Relaxed structures: Pnnm CaBr2(110) on P63/mmc MoTe2(0001)

3 cells of CaBr2(110) on 11 of MoTe2(0001), with [1-10] along [5-4-10]; the film is strained by +0.9% and −4.3% in the plane and +0.7% along its normal. The learned potential PET-MAD placed the film on the substrate, for up to three pairs of terminations. DFT then relaxed up to 6 Å on each side of the interface, with the rest of the substrate held and the rest of the film rigid, and the same atoms of each slab alone.

The interface (48 Br, 24 Ca, 44 Mo and 88 Te atoms), relaxed in r2SCAN+rVV10:
204
Lattice="-1.7729 9.2123 0 -12.4104 -3.0708 0 0 0 60.48" pbc="T T F"
Te -10.642 -2.047 7.258
Te -12.415 1.024 7.258
Te -8.87 1.024 7.258
Te -5.324 1.024 7.258
Te -1.778 1.024 7.258
Te -10.642 4.094 7.258
Te -7.097 4.094 7.258
Te -3.551 4.094 7.258
Te -8.87 7.165 7.258
Te -5.324 7.165 7.258
Te -1.778 7.165 7.258
Mo -12.417 -1.023 9.047
Mo -8.872 -1.023 9.047
Mo -5.326 -1.023 9.047
Mo -10.644 2.048 9.047
Mo -7.099 2.048 9.047
Mo -3.553 2.048 9.047
Mo -12.417 5.119 9.047
Mo -8.872 5.119 9.047
Mo -5.326 5.119 9.047
Mo -1.78 5.119 9.047
Mo -3.553 8.19 9.047
Te -10.643 -2.047 10.841
Te -12.416 1.024 10.841
Te -8.87 1.023 10.841
Te -5.325 1.024 10.841
Te -1.779 1.024 10.841
Te -10.643 4.094 10.841
Te -7.098 4.094 10.841
Te -3.552 4.094 10.841
Te -8.87 7.165 10.841
Te -5.325 7.165 10.841
Te -1.779 7.165 10.841
Te -12.41 -1.024 14.319
Te -8.865 -1.024 14.319
Te -5.319 -1.024 14.319
Te -10.637 2.047 14.319
Te -7.092 2.047 14.319
Te -3.546 2.047 14.319
Te -12.41 5.118 14.319
Te -8.865 5.118 14.319
Te -5.319 5.118 14.319
Te -1.773 5.118 14.319
Te -3.546 8.189 14.319
Mo -10.637 -2.047 16.114
Mo -12.41 1.024 16.114
Mo -8.865 1.024 16.114
Mo -5.319 1.024 16.114
Mo -1.773 1.024 16.114
Mo -10.637 4.094 16.114
Mo -7.092 4.094 16.114
Mo -3.546 4.094 16.114
Mo -8.865 7.165 16.114
Mo -5.319 7.165 16.114
Mo -1.773 7.165 16.114
Te -12.41 -1.024 17.91
Te -8.865 -1.024 17.91
Te -5.319 -1.024 17.91
Te -10.637 2.047 17.91
Te -7.092 2.047 17.91
Te -3.546 2.047 17.91
Te -12.41 5.118 17.91
Te -8.865 5.118 17.91
Te -5.319 5.118 17.91
Te -1.773 5.118 17.91
Te -3.546 8.189 17.91
Te -10.637 -2.047 21.439
Te -12.41 1.024 21.439
Te -8.865 1.024 21.439
Te -5.319 1.024 21.439
Te -1.773 1.024 21.439
Te -10.637 4.094 21.439
Te -7.092 4.094 21.439
Te -3.546 4.094 21.439
Te -8.865 7.165 21.439
Te -5.319 7.165 21.439
Te -1.773 7.165 21.439
Mo -12.41 -1.024 23.234
Mo -8.865 -1.024 23.234
Mo -5.319 -1.024 23.234
Mo -10.637 2.047 23.234
Mo -7.092 2.047 23.234
Mo -3.546 2.047 23.234
Mo -12.41 5.118 23.234
Mo -8.865 5.118 23.234
Mo -5.319 5.118 23.234
Mo -1.773 5.118 23.234
Mo -3.546 8.189 23.234
Te -10.637 -2.047 25.029
Te -12.41 1.024 25.029
Te -8.865 1.024 25.029
Te -5.319 1.024 25.029
Te -1.773 1.024 25.029
Te -10.637 4.094 25.029
Te -7.092 4.094 25.029
Te -3.546 4.094 25.029
Te -8.865 7.165 25.029
Te -5.319 7.165 25.029
Te -1.773 7.165 25.029
Te -12.442 -1.009 28.49
Te -8.882 -1.005 28.501
Te -5.338 -1.003 28.522
Te -10.648 2.065 28.489
Te -7.102 2.069 28.52
Te -3.575 2.062 28.516
Te -12.422 5.13 28.486
Te -8.868 5.137 28.509
Te -5.34 5.137 28.52
Te -1.802 5.13 28.492
Te -3.57 8.207 28.504
Mo -10.67 -2.035 30.279
Mo -12.429 1.048 30.275
Mo -8.888 1.046 30.294
Mo -5.341 1.042 30.321
Mo -1.797 1.043 30.3
Mo -10.647 4.108 30.285
Mo -7.109 4.114 30.319
Mo -3.564 4.113 30.305
Mo -8.892 7.179 30.305
Mo -5.334 7.184 30.311
Mo -1.784 7.177 30.28
Te -12.433 -0.986 32.065
Te -8.918 -1.004 32.065
Te -5.347 -1.016 32.094
Te -10.663 2.065 32.082
Te -7.122 2.062 32.11
Te -3.561 2.073 32.102
Te -12.418 5.125 32.065
Te -8.893 5.134 32.103
Te -5.33 5.14 32.108
Te -1.779 5.138 32.081
Te -3.537 8.2 32.081
Br -11.702 -2.584 35.274
Br -7.508 -1.59 35.286
Br -3.476 -0.326 35.309
Br -10.837 3.932 36.218
Br -6.675 4.91 36.262
Br -2.64 5.948 36.273
Ca -12.543 1.758 37.046
Ca -11.307 6.771 37.001
Ca -7.148 7.773 37.028
Ca -3.043 8.819 37.007
Ca -8.392 2.732 37.054
Ca -4.242 3.65 37.051
Br -10.061 0.431 37.37
Br -5.951 1.409 37.548
Br -1.711 2.482 37.481
Br -13.291 5.891 38.973
Br -9.165 6.926 38.98
Br -5.004 7.937 38.984
Br -12.652 2.153 39.864
Br -8.533 3.18 39.865
Br -4.381 4.188 39.857
Br -10.051 -0.415 41.502
Br -5.914 0.609 41.502
Br -1.777 1.632 41.502
Ca -11.7 -2.746 41.784
Ca -7.563 -1.722 41.784
Ca -3.427 -0.699 41.784
Ca -10.518 2.371 41.785
Ca -6.382 3.394 41.785
Ca -2.245 4.418 41.785
Br -10.986 5.157 42.065
Br -6.849 6.181 42.065
Br -2.713 7.205 42.065
Br -12.538 1.68 43.715
Br -8.401 2.703 43.715
Br -4.264 3.727 43.715
Br -11.788 -2.363 44.653
Br -7.651 -1.34 44.653
Br -3.515 -0.316 44.653
Br -10.977 4.397 46.302
Br -6.84 5.42 46.302
Br -2.703 6.444 46.302
Ca -9.671 -2.03 46.584
Ca -5.535 -1.006 46.584
Ca -1.398 0.017 46.584
Ca -12.626 2.065 46.583
Ca -8.489 3.089 46.583
Ca -4.353 4.113 46.583
Br -10.139 0.756 46.864
Br -6.003 1.78 46.864
Br -1.866 2.803 46.864
Br -13.425 6.301 48.47
Br -9.288 7.325 48.47
Br -5.152 8.348 48.47
Br -12.798 2.576 49.449
Br -8.661 3.6 49.449
Br -4.524 4.623 49.449
Br -10.148 -0.084 50.791
Br -6.011 0.94 50.791
Br -1.875 1.963 50.791
Ca -11.801 -2.371 51.226
Ca -7.664 -1.347 51.226
Ca -3.527 -0.323 51.226
Ca -10.646 2.746 51.458
Ca -6.509 3.77 51.458
Ca -2.372 4.793 51.458
Br -11.115 5.668 52.09
Br -6.979 6.692 52.09
Br -2.842 7.715 52.09
Br -12.603 1.762 53.21
Br -8.466 2.785 53.21
Br -4.329 3.809 53.21

The strained slab of Pnnm CaBr2(110) alone (48 Br and 24 Ca atoms), relaxed in r2SCAN+rVV10:
72
Lattice="-1.7729 9.2123 0 -12.4104 -3.0708 0 0 0 32" pbc="T T F"
Br -11.723 -2.477 6.974
Br -7.586 -1.454 6.974
Br -3.449 -0.43 6.974
Br -10.846 3.853 8.095
Br -6.71 4.877 8.095
Br -2.573 5.9 8.095
Ca -11.316 6.774 8.726
Ca -7.179 7.798 8.726
Ca -3.042 8.822 8.726
Ca -12.525 1.656 8.959
Ca -8.388 2.679 8.959
Ca -4.252 3.703 8.959
Br -10.041 0.393 9.392
Br -5.904 1.416 9.392
Br -1.767 2.44 9.392
Br -13.301 5.921 10.736
Br -9.164 6.945 10.736
Br -5.027 7.969 10.736
Br -12.673 2.195 11.716
Br -8.536 3.218 11.716
Br -4.399 4.242 11.716
Br -10.05 -0.447 13.318
Br -5.913 0.576 13.318
Br -1.776 1.6 13.318
Ca -11.699 -2.779 13.6
Ca -7.562 -1.755 13.6
Ca -3.425 -0.731 13.6
Ca -10.517 2.338 13.601
Ca -6.381 3.362 13.601
Ca -2.244 4.386 13.601
Br -10.985 5.125 13.881
Br -6.848 6.148 13.881
Br -2.712 7.172 13.881
Br -12.537 1.647 15.531
Br -8.4 2.671 15.531
Br -4.263 3.694 15.531
Br -11.787 -2.396 16.469
Br -7.65 -1.372 16.469
Br -3.513 -0.349 16.469
Br -10.976 4.364 18.118
Br -6.839 5.388 18.118
Br -2.702 6.411 18.118
Ca -9.67 -2.063 18.4
Ca -5.534 -1.039 18.4
Ca -1.397 -0.016 18.4
Ca -12.625 2.033 18.399
Ca -8.488 3.056 18.399
Ca -4.351 4.08 18.399
Br -10.138 0.724 18.68
Br -6.001 1.747 18.68
Br -1.865 2.771 18.68
Br -13.424 6.269 20.286
Br -9.287 7.292 20.286
Br -5.151 8.316 20.286
Br -12.797 2.543 21.265
Br -8.66 3.567 21.265
Br -4.523 4.59 21.265
Br -10.147 -0.117 22.607
Br -6.01 0.907 22.607
Br -1.874 1.931 22.607
Ca -11.8 -2.403 23.042
Ca -7.663 -1.38 23.042
Ca -3.526 -0.356 23.042
Ca -10.645 2.714 23.274
Ca -6.508 3.737 23.274
Ca -2.371 4.761 23.274
Br -11.114 5.636 23.906
Br -6.977 6.659 23.906
Br -2.841 7.683 23.906
Br -12.602 1.729 25.026
Br -8.465 2.753 25.026
Br -4.328 3.776 25.026
